Relaxed point defects in LuNbO4 (C2/c)

Each is one defect in a periodic cell, named by the atoms that it adds and removes. Nearby atoms may have rearranged, and its site needn't be the most stable one. Unless it was free, the lattice is the bulk crystal's, which may come from another functional.

Pb in place of one Lu atom (Lu23Nb24O96Pb, charge +1), relaxed in r2SCAN:
144
Lattice="0.3238 -5.4167 11.237 -7.0141 10.8335 -0.0117 -7.0141 -10.8335 -0.0117" pbc="T T T"
O -6.398 -3.101 0.613
O -9.909 2.319 0.601
O -2.85 2.292 0.606
O -6.397 7.736 0.612
O -5.965 -5.766 0.787
O -2.451 -0.351 0.789
O -9.49 -0.331 0.776
O -5.971 5.073 0.781
Pb -7.864 -9.442 0.923
Nb -7.864 -4.227 0.926
Lu -11.373 -4.034 0.914
Lu -4.357 -4.035 0.934
Nb -11.353 1.182 0.911
Nb -4.375 1.181 0.935
Lu -7.865 1.387 0.924
Nb -7.864 6.605 0.92
O -9.764 -5.766 1.062
O -13.274 -0.35 1.054
O -6.238 -0.33 1.074
O -9.756 5.073 1.064
O -9.331 -3.101 1.236
O -2.316 -3.099 1.244
O -5.819 2.319 1.245
O -5.864 -8.541 1.251
O -8.095 -7.738 2.474
O -11.604 -2.325 2.471
O -4.591 -2.324 2.484
O -8.099 3.096 2.475
O -11.181 0.331 2.634
O -4.156 0.334 2.647
O -7.676 -5.085 2.654
O -7.672 5.757 2.651
Lu -6.053 -6.792 2.813
Nb -9.577 -6.6 2.795
Lu -9.56 -1.396 2.796
Lu -2.561 -1.408 2.807
Nb -13.07 -1.207 2.789
Nb -6.06 -1.2 2.802
Lu -6.062 4.032 2.808
Nb -9.566 4.221 2.791
O -7.96 -10.48 2.9
O -11.448 -5.085 2.939
O -7.948 0.332 2.939
O -4.441 -5.081 2.954
O -4.026 -7.747 3.092
O -7.524 -2.327 3.115
O -0.519 -2.31 3.131
O -4.013 3.089 3.105
O -6.296 -8.514 4.346
O -9.799 -3.1 4.352
O -2.785 -3.095 4.367
O -6.288 2.318 4.351
O -5.883 -11.167 4.513
O -9.375 -5.758 4.522
O -2.356 -5.758 4.53
O -5.855 -0.341 4.521
Nb -7.761 -9.626 4.675
Nb -11.265 -4.224 4.668
Nb -4.249 -4.227 4.683
Lu -7.757 -4.029 4.679
Nb -7.758 1.193 4.664
Lu -11.262 1.39 4.655
Lu -4.252 1.39 4.676
Lu -7.761 6.809 4.669
O -6.142 -5.755 4.824
O -9.654 -0.338 4.808
O -2.611 -0.329 4.808
O -6.146 5.082 4.823
O -9.222 -8.506 4.98
O -12.731 -3.09 4.969
O -5.715 -3.098 4.992
O -9.226 2.321 4.975
O -4.485 -7.738 6.222
O -7.989 -2.321 6.229
O -0.972 -2.315 6.24
O -4.483 3.099 6.229
O -7.557 -10.481 6.389
O -11.075 -5.078 6.397
O -4.052 -5.08 6.411
O -7.561 0.336 6.388
Lu -5.944 -12.219 6.537
Lu -9.456 -6.803 6.548
Lu -2.444 -6.809 6.546
Lu -5.946 -1.393 6.545
Nb -9.457 -1.194 6.535
Nb -2.44 -1.19 6.542
Nb -5.949 4.225 6.548
Nb -5.947 -6.609 6.553
O -7.842 -5.08 6.697
O -11.354 0.342 6.674
O -4.326 0.335 6.684
O -7.847 5.768 6.691
O -7.415 -7.738 6.854
O -10.926 -2.32 6.855
O -3.9 -2.32 6.871
O -7.417 3.102 6.854
O -9.686 -8.513 8.093
O -13.198 -3.089 8.089
O -6.176 -3.097 8.109
O -9.69 2.326 8.098
O -5.751 -5.755 8.279
O -9.266 -0.334 8.26
O -2.24 -0.339 8.27
O -5.778 5.087 8.283
Nb -4.142 -9.64 8.413
Lu -7.646 -9.439 8.416
Nb -7.647 -4.221 8.421
Nb -0.63 -4.212 8.418
Lu -11.155 -4.025 8.408
Lu -4.142 -4.028 8.428
Nb -4.138 1.191 8.413
Lu -7.646 1.387 8.402
O -6.034 -11.174 8.562
O -9.549 -5.755 8.565
O -2.506 -5.753 8.578
O -6.028 -0.341 8.562
O -5.607 -8.513 8.733
O -9.118 -3.098 8.734
O -2.092 -3.098 8.747
O -5.604 2.319 8.725
O -7.88 -7.742 9.973
O -11.392 -2.327 9.979
O -4.362 -2.33 10.002
O -7.871 3.104 9.959
O -3.96 -10.502 10.144
O -7.457 -5.084 10.146
O -3.945 0.336 10.141
O -0.429 -5.063 10.193
Nb -5.828 -12.016 10.289
Lu -5.842 -6.812 10.292
Nb -9.344 -6.614 10.284
Nb -2.333 -6.626 10.291
Lu -9.342 -1.383 10.274
Lu -2.334 -1.375 10.282
Nb -5.837 -1.196 10.29
Lu -5.829 4.009 10.283
O -7.728 -10.5 10.434
O -11.247 -5.082 10.435
O -4.222 -5.086 10.449
O -7.732 0.34 10.427
O -7.309 -13.154 10.61
O -10.812 -7.74 10.6
O -3.8 -7.742 10.613
O -7.305 -2.32 10.608

Pb in place of one Lu atom (Lu23Nb24O96Pb, charge -1), relaxed in r2SCAN:
144
Lattice="0.3238 -5.4167 11.237 -7.0141 10.8335 -0.0117 -7.0141 -10.8335 -0.0117" pbc="T T T"
O -6.4 -3.077 0.606
O -9.883 2.299 0.589
O -3.05 2.432 0.647
O -6.388 7.721 0.601
O -5.994 -5.726 0.783
O -9.477 -0.351 0.779
O -2.63 -0.403 0.763
O -5.963 5.07 0.789
Pb -7.865 -9.427 0.926
Nb -7.866 -4.209 0.924
Lu -11.363 -4.021 0.926
Lu -4.368 -4.02 0.926
Nb -11.351 1.159 0.931
Nb -4.379 1.162 0.919
Lu -7.866 1.388 0.925
Nb -7.865 6.611 0.927
O -9.734 -5.726 1.065
O -13.101 -0.403 1.091
O -6.254 -0.351 1.069
O -9.769 5.07 1.065
O -5.666 -8.406 1.22
O -9.33 -3.076 1.241
O -2.328 -3.113 1.264
O -5.848 2.3 1.262
O -11.582 -2.351 2.513
O -4.595 -2.324 2.496
O -8.101 3.089 2.49
O -8.089 -7.667 2.645
O -7.675 5.738 2.646
O -7.66 -5.041 2.657
O -4.182 0.344 2.68
O -11.13 0.351 2.681
Lu -6.039 -6.786 2.805
Nb -9.589 -6.588 2.802
Lu -9.557 -1.387 2.805
Lu -2.551 -1.403 2.813
Nb -13.05 -1.221 2.836
Nb -6.052 -1.184 2.805
Lu -6.058 4.012 2.798
Nb -9.556 4.228 2.795
O -11.463 -5.074 2.932
O -4.442 -5.068 2.946
O -7.941 0.34 2.943
O -7.907 -10.625 3.07
O -0.493 -2.371 3.101
O -7.519 -2.307 3.124
O -3.998 -7.714 3.175
O -4.029 3.118 3.18
O -6.261 -8.531 4.365
O -9.788 -3.09 4.361
O -2.776 -3.099 4.36
O -6.295 2.319 4.372
O -9.386 -5.733 4.528
O -2.353 -5.748 4.536
O -5.879 -0.34 4.542
O -5.793 -11.196 4.564
Nb -7.742 -9.634 4.696
Nb -11.259 -4.217 4.657
Nb -4.251 -4.218 4.673
Lu -7.758 -4.021 4.67
Nb -7.752 1.18 4.679
Lu -11.245 1.382 4.68
Lu -4.254 1.384 4.686
Lu -7.752 6.796 4.662
O -6.141 -5.752 4.815
O -2.684 -0.361 4.846
O -9.623 -0.34 4.827
O -6.142 5.076 4.813
O -9.236 -8.548 5.023
O -12.735 -3.102 4.985
O -5.717 -3.095 4.991
O -9.211 2.313 5
O -4.479 -7.738 6.241
O -7.987 -2.319 6.229
O -0.977 -2.329 6.24
O -4.482 3.089 6.242
O -7.557 -10.512 6.405
O -11.069 -5.076 6.379
O -4.068 -5.082 6.39
O -7.562 0.337 6.414
Lu -9.46 -6.81 6.529
Lu -2.442 -6.813 6.54
Nb -5.952 -6.617 6.536
Nb -5.948 4.217 6.54
Lu -5.942 -12.232 6.56
Lu -5.954 -1.39 6.555
Nb -9.451 -1.193 6.556
Nb -2.449 -1.205 6.555
O -7.845 -5.085 6.675
O -11.324 0.339 6.698
O -4.352 0.338 6.708
O -7.851 5.742 6.678
O -7.421 -7.745 6.844
O -10.919 -2.321 6.848
O -3.92 -2.327 6.859
O -7.416 3.097 6.876
O -9.692 -8.512 8.096
O -13.188 -3.129 8.057
O -6.195 -3.106 8.086
O -9.683 2.315 8.091
O -5.78 -5.76 8.258
O -9.256 -0.344 8.284
O -2.261 -0.332 8.276
O -5.716 5.059 8.255
Nb -4.145 -9.63 8.433
Lu -7.654 -9.44 8.415
Nb -7.657 -4.235 8.408
Nb -0.651 -4.223 8.401
Lu -11.156 -4.033 8.401
Lu -4.161 -4.035 8.409
Nb -4.145 1.197 8.424
Lu -7.652 1.382 8.429
O -9.531 -5.758 8.544
O -2.595 -5.778 8.537
O -6.017 -11.145 8.554
O -6.045 -0.335 8.567
O -5.62 -8.506 8.72
O -9.114 -3.099 8.718
O -2.129 -3.115 8.737
O -5.616 2.317 8.746
O -11.38 -2.298 9.91
O -4.394 -2.299 9.927
O -7.887 -7.725 9.959
O -0.487 -5.207 10.033
O -7.9 3.046 10.005
O -7.463 -5.077 10.141
O -3.941 -10.49 10.156
O -3.954 0.348 10.153
Nb -5.818 -12 10.282
Lu -5.848 -6.804 10.281
Nb -9.355 -6.603 10.28
Nb -2.355 -6.636 10.254
Lu -9.349 -1.407 10.295
Lu -2.355 -1.367 10.289
Nb -5.851 -1.189 10.295
Lu -5.842 4.015 10.288
O -7.745 -10.455 10.426
O -11.229 -5.073 10.406
O -4.274 -5.065 10.407
O -7.731 0.322 10.446
O -7.318 -13.077 10.45
O -3.823 -7.768 10.573
O -10.812 -7.74 10.594
O -7.307 -2.329 10.599

Pb in place of one Lu atom (Lu23Nb24O96Pb, atomic moments summing to 0.9 μB), relaxed in r2SCAN:
144
Lattice="0.3238 -5.4167 11.237 -7.0141 10.8335 -0.0117 -7.0141 -10.8335 -0.0117" pbc="T T T"
O -6.398 -3.083 0.609
O -9.895 2.308 0.596
O -2.951 2.367 0.617
O -6.394 7.723 0.605
O -5.979 -5.745 0.787
O -2.545 -0.383 0.774
O -9.484 -0.34 0.778
O -5.966 5.068 0.783
Pb -7.864 -9.432 0.922
Nb -7.864 -4.212 0.925
Lu -11.366 -4.027 0.919
Lu -4.364 -4.027 0.927
Nb -11.353 1.169 0.923
Nb -4.374 1.17 0.923
Lu -7.865 1.388 0.924
Nb -7.864 6.601 0.921
O -9.748 -5.744 1.06
O -13.18 -0.382 1.07
O -6.244 -0.339 1.07
O -9.762 5.069 1.063
O -5.762 -8.467 1.239
O -9.33 -3.083 1.238
O -5.832 2.308 1.25
O -2.32 -3.111 1.251
O -11.587 -2.343 2.495
O -4.591 -2.325 2.489
O -8.097 3.09 2.484
O -8.089 -7.7 2.554
O -7.671 5.744 2.647
O -7.668 -5.057 2.655
O -11.153 0.342 2.665
O -4.166 0.338 2.663
Lu -6.043 -6.787 2.815
Nb -9.581 -6.593 2.798
Lu -9.557 -1.391 2.802
Lu -2.552 -1.411 2.811
Nb -13.055 -1.218 2.813
Nb -6.054 -1.191 2.802
Lu -6.056 4.017 2.801
Nb -9.559 4.222 2.794
O -11.452 -5.08 2.936
O -4.439 -5.074 2.949
O -7.942 0.337 2.942
O -7.928 -10.557 2.983
O -4.009 -7.73 3.14
O -7.52 -2.314 3.122
O -0.504 -2.344 3.118
O -4.019 3.104 3.146
O -6.277 -8.525 4.359
O -9.792 -3.094 4.359
O -2.78 -3.099 4.365
O -6.289 2.317 4.361
O -5.837 -11.184 4.544
O -2.355 -5.754 4.533
O -9.379 -5.745 4.527
O -5.866 -0.343 4.533
Nb -7.747 -9.64 4.689
Nb -11.26 -4.221 4.664
Nb -4.25 -4.223 4.677
Lu -7.758 -4.023 4.674
Nb -7.753 1.187 4.673
Lu -11.251 1.386 4.673
Lu -4.252 1.385 4.678
Lu -7.755 6.8 4.66
O -6.141 -5.751 4.822
O -9.637 -0.34 4.819
O -2.64 -0.344 4.825
O -6.141 5.077 4.815
O -9.225 -8.532 5.001
O -12.731 -3.097 4.978
O -5.716 -3.096 4.991
O -9.217 2.316 4.988
O -4.482 -7.737 6.233
O -7.987 -2.322 6.229
O -0.974 -2.324 6.238
O -4.481 3.092 6.233
O -7.554 -10.499 6.403
O -11.073 -5.08 6.388
O -4.06 -5.082 6.399
O -7.561 0.335 6.401
Lu -9.457 -6.809 6.535
Lu -2.444 -6.812 6.54
Nb -5.95 -6.611 6.546
Lu -5.951 -1.393 6.547
Nb -9.453 -1.195 6.545
Nb -2.445 -1.198 6.546
Nb -5.948 4.218 6.54
Lu -5.94 -12.229 6.553
O -7.844 -5.082 6.683
O -11.338 0.338 6.686
O -4.338 0.334 6.691
O -7.85 5.754 6.677
O -7.417 -7.741 6.85
O -10.92 -2.324 6.852
O -3.912 -2.323 6.861
O -7.418 3.096 6.861
O -9.689 -8.513 8.091
O -13.193 -3.115 8.071
O -6.188 -3.101 8.093
O -9.687 2.32 8.091
O -5.765 -5.756 8.268
O -9.263 -0.341 8.271
O -2.251 -0.334 8.269
O -5.753 5.07 8.265
Nb -4.143 -9.637 8.422
Lu -7.649 -9.438 8.418
Nb -7.652 -4.229 8.412
Nb -0.642 -4.224 8.405
Lu -11.155 -4.034 8.404
Lu -4.153 -4.03 8.412
Nb -4.142 1.194 8.414
Lu -7.651 1.381 8.414
O -6.023 -11.16 8.559
O -9.539 -5.76 8.55
O -2.55 -5.766 8.551
O -6.036 -0.339 8.559
O -5.612 -8.509 8.725
O -9.116 -3.101 8.723
O -2.112 -3.108 8.734
O -5.612 2.316 8.728
O -11.384 -2.313 9.937
O -7.884 -7.729 9.964
O -4.381 -2.313 9.955
O -7.887 3.071 9.975
O -3.951 -10.498 10.149
O -7.462 -5.079 10.142
O -0.461 -5.141 10.111
O -3.953 0.344 10.143
Nb -5.822 -12.011 10.286
Lu -5.845 -6.807 10.284
Nb -9.352 -6.607 10.282
Nb -2.348 -6.635 10.268
Lu -9.346 -1.4 10.283
Lu -2.347 -1.368 10.277
Nb -5.845 -1.194 10.288
Lu -5.838 4.006 10.28
O -7.735 -10.473 10.43
O -11.238 -5.078 10.418
O -4.248 -5.075 10.419
O -7.733 0.327 10.432
O -7.315 -13.116 10.53
O -3.816 -7.76 10.589
O -10.813 -7.741 10.594
O -7.307 -2.327 10.6
